Relaxed point defects in AlPt2Li (Fm-3m)

Each is one defect in a periodic cell, named by the atoms that it adds and removes. Nearby atoms may have rearranged, and its site needn't be the most stable one. Unless it was free, the lattice is the bulk crystal's, which may come from another functional.

One Li vacancy (Al16Li15Pt32), relaxed in r2SCAN:
63
Lattice="-5.9657 5.9657 -5.9657 5.9657 5.9657 -5.9657 5.9657 -5.9657 -5.9657" pbc="T T T"
Pt 1.492 1.492 -13.421
Pt 4.474 1.492 -13.421
Pt 1.492 4.474 -13.421
Pt 4.474 4.474 -13.421
Li 2.983 0.004 -11.928
Li 0.004 2.983 -11.928
Al 2.983 2.983 -11.925
Li 5.962 2.983 -11.928
Li 2.983 5.962 -11.928
Pt 1.492 -1.49 -10.44
Pt 4.474 -1.49 -10.44
Pt -1.49 1.492 -10.44
Pt 1.511 1.511 -10.421
Pt 4.455 1.511 -10.421
Pt 7.455 1.492 -10.44
Pt -1.49 4.474 -10.44
Pt 1.511 4.455 -10.421
Pt 4.455 4.455 -10.421
Pt 7.455 4.474 -10.44
Pt 1.492 7.455 -10.44
Pt 4.474 7.455 -10.44
Li 0.004 0.004 -8.949
Al 2.983 0.006 -8.949
Li 5.962 0.004 -8.949
Al 8.949 0 -8.949
Al 0.006 2.983 -8.949
Al 5.96 2.983 -8.949
Li 0.004 5.962 -8.949
Al 2.983 5.96 -8.949
Li 5.962 5.962 -8.949
Al 0 8.949 -8.949
Pt 1.492 -1.49 -7.457
Pt 4.474 -1.49 -7.457
Pt -1.49 1.492 -7.457
Pt 1.511 1.511 -7.476
Pt 4.455 1.511 -7.476
Pt 7.455 1.492 -7.457
Pt -1.49 4.474 -7.457
Pt 1.511 4.455 -7.476
Pt 4.455 4.455 -7.476
Pt 7.455 4.474 -7.457
Pt 1.492 7.455 -7.457
Pt 4.474 7.455 -7.457
Al 2.983 -2.983 -5.966
Al 0 0 -5.966
Li 2.983 0.004 -5.969
Al 5.966 0 -5.966
Al -2.983 2.983 -5.966
Li 0.004 2.983 -5.969
Al 2.983 2.983 -5.972
Li 5.962 2.983 -5.969
Al 0 5.966 -5.966
Li 2.983 5.962 -5.969
Pt 1.492 1.492 -4.476
Pt 4.474 1.492 -4.476
Pt 1.492 4.474 -4.476
Pt 4.474 4.474 -4.476
Li 2.983 -2.983 -2.983
Al 2.983 0 -2.983
Li -2.983 2.983 -2.983
Al 0 2.983 -2.983
Li 2.983 2.983 -2.983
Al 0 0 0

One Pt vacancy (Al16Li16Pt31), relaxed in r2SCAN:
63
Lattice="-5.9657 5.9657 -5.9657 5.9657 5.9657 -5.9657 5.9657 -5.9657 -5.9657" pbc="T T T"
Pt 4.49 4.49 -16.405
Li 2.99 2.99 -14.916
Al 5.96 2.98 -14.909
Al 2.98 5.96 -14.909
Pt 4.458 1.49 -13.407
Pt 1.49 4.458 -13.407
Pt 4.478 4.478 -13.426
Al 0.035 0.035 -11.896
Li 2.903 0.08 -11.851
Li 0.08 2.903 -11.851
Al 2.948 2.948 -11.896
Li 5.968 2.99 -11.938
Li 2.99 5.968 -11.938
Al 5.96 5.96 -11.928
Pt 4.458 -1.475 -10.441
Pt 4.496 1.491 -10.44
Pt 7.457 1.491 -10.44
Pt 10.418 1.491 -10.44
Pt -1.475 4.458 -10.441
Pt 1.491 4.496 -10.44
Pt 4.458 4.458 -10.439
Pt 1.491 7.457 -10.44
Pt 1.491 10.418 -10.44
Al 5.96 -2.978 -8.952
Al 2.948 0.035 -8.984
Li 0.08 0.08 -9.029
Al 0.035 2.948 -8.984
Li 2.903 2.903 -9.029
Al -2.978 5.96 -8.952
Li 5.959 5.959 -8.95
Li 2.99 -2.985 -8.942
Li 5.968 -0.007 -8.942
Li -2.985 2.99 -8.942
Al 5.969 2.988 -8.943
Li -0.007 5.968 -8.942
Al 2.988 5.969 -8.943
Pt 1.49 -1.475 -7.473
Pt 4.478 -1.495 -7.454
Pt -1.475 1.49 -7.473
Pt 4.458 1.493 -7.473
Pt 7.457 1.491 -7.457
Pt -1.495 4.478 -7.454
Pt 1.493 4.458 -7.473
Pt 4.471 4.471 -7.46
Pt 1.491 7.457 -7.457
Pt 4.49 -4.473 -7.441
Pt 1.491 1.491 -7.435
Pt -4.473 4.49 -7.441
Al 2.98 -2.978 -5.971
Li 2.99 -0.007 -5.964
Al 5.96 0.003 -5.971
Al -2.978 2.98 -5.971
Li -0.007 2.99 -5.964
Al 2.988 2.988 -5.963
Li 5.959 2.981 -5.973
Al 0.003 5.96 -5.971
Li 2.981 5.959 -5.973
Pt 1.491 -1.491 -4.474
Pt -1.491 1.491 -4.474
Pt 1.491 1.491 -4.474
Pt 4.474 1.491 -4.474
Pt 1.491 4.474 -4.474
Pt 1.491 1.491 -1.513

One Al vacancy (Al15Li16Pt32), relaxed in r2SCAN:
63
Lattice="-5.9657 5.9657 -5.9657 5.9657 5.9657 -5.9657 5.9657 -5.9657 -5.9657" pbc="T T T"
Pt 4.473 4.473 -13.419
Al 2.963 2.963 -11.931
Li 5.966 2.983 -11.931
Li 2.983 5.966 -11.931
Pt 1.464 1.464 -10.467
Pt 4.478 1.493 -10.438
Pt 7.453 1.493 -10.438
Pt 1.493 4.478 -10.438
Pt 4.473 4.473 -10.444
Pt 1.493 7.453 -10.438
Li 0 0 -8.957
Al 2.963 0 -8.969
Al 8.969 0 -8.969
Al 0 2.963 -8.969
Al 0 8.969 -8.969
Li 5.966 0 -8.949
Li 2.983 2.983 -8.949
Al 5.966 3.003 -8.928
Li 0 5.966 -8.949
Al 3.003 5.966 -8.928
Pt 1.493 -1.493 -7.453
Pt 4.473 -1.488 -7.459
Pt 7.459 -1.488 -7.459
Pt -1.493 1.493 -7.453
Pt 1.493 1.493 -7.453
Pt 4.473 1.488 -7.459
Pt 7.459 1.488 -7.459
Pt -1.488 4.473 -7.459
Pt 1.488 4.473 -7.459
Pt -1.488 7.459 -7.459
Pt 1.488 7.459 -7.459
Pt 4.501 4.501 -7.43
Al 3.003 -3.003 -5.966
Li 5.966 -2.991 -5.966
Al 0 0 -5.966
Li 2.983 0 -5.966
Al 5.966 0 -5.966
Al -3.003 3.003 -5.966
Li 0 2.983 -5.966
Al 3.003 3.003 -5.966
Li 5.966 2.991 -5.966
Li -2.991 5.966 -5.966
Al 0 5.966 -5.966
Li 2.991 5.966 -5.966
Pt 4.501 -4.501 -4.501
Pt 1.493 -1.493 -4.478
Pt 4.473 -1.488 -4.473
Pt -1.493 1.493 -4.478
Pt 1.493 1.493 -4.478
Pt 4.473 1.488 -4.473
Pt -4.501 4.501 -4.501
Pt -1.488 4.473 -4.473
Pt 1.488 4.473 -4.473
Pt 4.501 4.501 -4.501
Li 2.983 -2.983 -2.983
Li 0 0 -2.975
Al 2.963 0 -2.963
Li -2.983 2.983 -2.983
Al 0 2.963 -2.963
Li 2.983 2.983 -2.983
Pt 1.464 -1.464 -1.464
Pt -1.464 1.464 -1.464
Pt 1.464 1.464 -1.464
